Relaxed surfaces of BeSnP2 (I-42d)

Miller indices refer to the conventional cell with roughly a = 5.4 Å, c = 10.9 Å. A slab's termination, or an adsorbate's site, needn't be the most stable one. Unless it was free, the lattice is the bulk crystal's, which may come from another functional.

A (211) slab (20 Be, 40 P and 20 Sn atoms), relaxed in r2SCAN with the first 30 atoms held:
80
Lattice="6.6468 0 0 0.0952 20.2646 0 0 0 26.1361" pbc="T T F"
P 0.149 6.294 11.15
P 0.196 16.426 11.15
Sn 1.124 2.175 11.324
Sn 1.171 12.307 11.324
P 5.446 2.974 11.861
Sn 0.048 8.689 11.914
P 5.494 13.106 11.861
Sn 0.095 18.822 11.914
P 4.37 9.636 12.088
P 4.417 19.769 12.088
Be 5.571 5.071 12.504
Be 5.618 15.204 12.504
P 3.472 5.721 12.557
P 3.52 15.853 12.557
Be 4.447 1.453 13.094
Be 4.495 11.586 13.094
P 2.348 1.955 13.511
P 2.396 12.087 13.511
Sn 3.371 7.968 13.685
Sn 3.419 18.1 13.685
P 1.046 8.766 14.222
P 1.094 18.899 14.222
Sn 2.247 4.35 14.275
Sn 2.295 14.482 14.275
P 6.57 5.297 14.449
P 6.617 15.429 14.449
Be 1.124 0.732 14.865
P 5.672 1.381 14.918
Be 1.171 10.864 14.865
P 5.719 11.514 14.918
P 0.055 8.223 7.233
Sn 2.626 8.563 7.514
P 5.63 4.132 7.717
P 5.762 14.575 7.718
P 1.889 16.99 7.794
Be 0.557 18.599 7.953
Be 0.631 3.014 8.33
Be 1.107 14.964 8.284
P 0.092 0.429 8.381
P 4.545 0.475 8.601
Be 6.357 9.754 8.643
P 4.415 10.584 8.719
Sn 5.794 6.438 8.84
Sn 5.639 16.834 8.873
Sn 4.612 13.086 9.412
Sn 4.452 2.806 9.508
P 3.423 7.226 9.499
P 3.151 17.407 9.501
P 2.115 3.761 9.646
P 2.271 13.995 9.781
Be 3.54 19.492 10.057
Be 3.409 9.348 10.194
P 1.249 10.059 10.172
P 1.412 20.221 10.236
Be 2.228 5.782 10.699
Be 2.296 15.917 10.81
Be 0.075 7.172 15.489
Be 6.671 17.377 15.495
P 4.637 7.786 15.947
P 4.547 17.917 15.933
Sn 5.595 13.743 15.964
Sn 5.765 3.656 16.11
P 3.417 4.418 16.532
Sn 4.604 10.234 16.743
P 3.252 14.503 16.65
Be 3.143 6.489 16.798
Be 3.056 16.656 16.844
Sn 4.575 0.089 16.882
P 2.045 0.995 16.912
P 2.177 10.835 16.855
P 1.132 6.682 17.348
Be 2.042 12.855 17.328
Be 1.96 3.153 17.374
P 1.129 17.292 17.442
P 0.489 4.581 18.074
P 0.132 13.19 18.165
Sn 0.666 19.787 18.556
Sn 6.077 15.823 18.693
Sn 1.162 9.378 18.793
P 5.772 11.283 18.841

A (211) slab (20 Be, 40 P and 20 Sn atoms), relaxed in r2SCAN with the first 30 atoms held:
80
Lattice="6.6468 0 0 0.0952 20.2646 0 0 0 26.1361" pbc="T T F"
P 0.149 6.294 11.15
P 0.196 16.426 11.15
Sn 1.124 2.175 11.324
Sn 1.171 12.307 11.324
P 5.446 2.974 11.861
Sn 0.048 8.689 11.914
P 5.494 13.106 11.861
Sn 0.095 18.822 11.914
P 4.37 9.636 12.088
P 4.417 19.769 12.088
Be 5.571 5.071 12.504
Be 5.618 15.204 12.504
P 3.472 5.721 12.557
P 3.52 15.853 12.557
Be 4.447 1.453 13.094
Be 4.495 11.586 13.094
P 2.348 1.955 13.511
P 2.396 12.087 13.511
Sn 3.371 7.968 13.685
Sn 3.419 18.1 13.685
P 1.046 8.766 14.222
P 1.094 18.899 14.222
Sn 2.247 4.35 14.275
Sn 2.295 14.482 14.275
P 6.57 5.297 14.449
P 6.617 15.429 14.449
Be 1.124 0.732 14.865
P 5.672 1.381 14.918
Be 1.171 10.864 14.865
P 5.719 11.514 14.918
P 0.05 8.246 7.237
Sn 2.651 8.487 7.356
P 5.612 4.291 7.672
P 5.767 14.461 7.727
P 1.859 16.889 7.76
Be 0.508 18.448 7.953
P 0.048 0.211 8.339
Be 1.118 14.852 8.271
Be 0.761 3.755 8.389
P 4.521 0.433 8.592
Be 6.37 9.784 8.643
P 4.414 10.567 8.683
Sn 5.728 6.568 8.877
Sn 5.609 16.677 8.898
Sn 4.61 12.995 9.429
Sn 4.567 2.798 9.453
P 3.352 7.274 9.479
P 3.128 17.393 9.453
P 2.25 3.828 9.772
P 2.292 13.972 9.79
Be 3.493 19.497 10.053
Be 3.393 9.373 10.173
P 1.252 10.068 10.18
P 1.367 20.209 10.206
Be 2.254 5.839 10.737
Be 2.294 15.896 10.805
Be 0.075 7.174 15.491
Be 6.669 17.376 15.496
P 4.547 17.916 15.932
P 4.636 7.785 15.952
Sn 5.595 13.741 15.964
Sn 5.764 3.657 16.109
P 3.418 4.412 16.53
P 3.254 14.507 16.648
Sn 4.608 10.234 16.745
Be 3.146 6.485 16.8
Be 3.052 16.659 16.841
Sn 4.572 0.088 16.879
P 2.043 0.993 16.909
P 2.181 10.837 16.856
P 1.134 6.672 17.348
Be 2.046 12.856 17.326
Be 1.961 3.15 17.374
P 1.124 17.289 17.446
P 0.489 4.575 18.074
P 0.137 13.193 18.163
Sn 0.66 19.786 18.555
Sn 6.075 15.82 18.703
Sn 1.164 9.384 18.795
P 5.778 11.288 18.844
